Relaxed structures: Ge/Si0.59375Ge0.40625 on Si0.75Ge0.25(001)

Each layer is strained to the substrate's lattice, and an alloy is one quasirandom cell.

A superlattice of the two layers (Ge66Si30), relaxed in r2SCAN:
96
Lattice="7.7584 0 0 0 7.7584 0 0 0 33.9156" pbc="T T T"
Ge 3.877 0.02 0.713
Ge 0.002 3.881 0.689
Ge 3.877 3.86 0.712
Ge 0.003 7.757 0.68
Ge 5.828 0.004 2.142
Ge 5.824 3.876 2.146
Ge 1.931 7.757 2.148
Ge 1.934 3.881 2.152
Ge 1.935 1.939 3.594
Ge 5.824 1.939 3.595
Ge 1.937 5.82 3.596
Ge 5.821 5.82 3.588
Ge 0.001 1.94 5.044
Ge 3.879 1.94 5.037
Ge 3.88 5.819 5.037
Ge 7.758 5.819 5.041
Ge 3.88 0 6.484
Ge -0.001 3.88 6.488
Ge 3.88 3.879 6.485
Ge -0.001 7.757 6.487
Ge 1.94 0 7.931
Ge 5.818 0 7.932
Ge 1.94 3.879 7.932
Ge 5.819 3.879 7.933
Ge 1.939 1.939 9.378
Ge 5.819 1.939 9.378
Ge 1.94 5.819 9.378
Ge 5.819 5.819 9.378
Ge -0.001 1.938 10.825
Ge 3.88 1.939 10.822
Ge 0 5.82 10.825
Ge 3.88 5.819 10.823
Ge 0 0 12.275
Ge 3.879 0 12.268
Ge 0 3.879 12.27
Ge 3.879 3.878 12.267
Ge 1.944 0 13.718
Ge 1.941 3.878 13.713
Ge 5.817 3.879 13.714
Ge 5.815 7.757 13.719
Ge 1.949 1.942 15.163
Ge 5.81 1.942 15.162
Ge 1.942 5.815 15.157
Ge 5.816 5.815 15.165
Ge 7.757 1.94 16.592
Ge 3.881 1.96 16.625
Ge 0.004 5.819 16.598
Ge 3.875 5.794 16.614
Ge 0.001 0.003 18.044
Ge 0.002 3.877 18.04
Si 3.877 3.883 18.035
Ge 3.879 7.751 18.053
Si 1.936 0.004 19.439
Si 1.968 3.877 19.406
Si 5.791 3.9 19.394
Si 5.823 7.738 19.435
Si 1.948 1.949 20.773
Ge 5.81 1.954 20.793
Si 1.923 5.81 20.751
Si 5.837 5.805 20.77
Si 0.035 1.972 22.142
Si 0.011 5.785 22.116
Ge 3.869 5.815 22.148
Si 3.843 1.945 22.166
Si 3.862 0.026 23.51
Si 0.04 3.887 23.507
Si 3.841 3.854 23.53
Ge 0.015 7.75 23.485
Ge 1.965 0 24.945
Ge 5.792 0.004 24.89
Si 1.937 3.879 24.915
Ge 5.822 3.875 24.86
Ge 5.841 1.949 26.326
Si 1.92 1.972 26.304
Si 1.972 5.785 26.298
Ge 5.783 5.809 26.319
Si 0.032 1.946 27.689
Ge 3.847 1.975 27.72
Ge 0.035 5.814 27.681
Si 3.843 5.784 27.713
Ge 0.018 0.027 29.101
Ge 0.012 3.854 29.111
Si 3.866 3.908 29.123
Ge 3.862 7.728 29.109
Si 1.936 0.004 30.522
Si 1.96 3.877 30.504
Si 5.798 3.9 30.464
Si 5.824 7.739 30.474
Ge 5.81 1.942 31.849
Si 1.911 5.816 31.841
Si 5.848 5.817 31.823
Si 1.948 1.944 31.865
Si 0.021 1.945 33.213
Si 3.858 1.939 33.232
Ge 3.883 5.821 33.196
Si 7.755 5.813 33.199
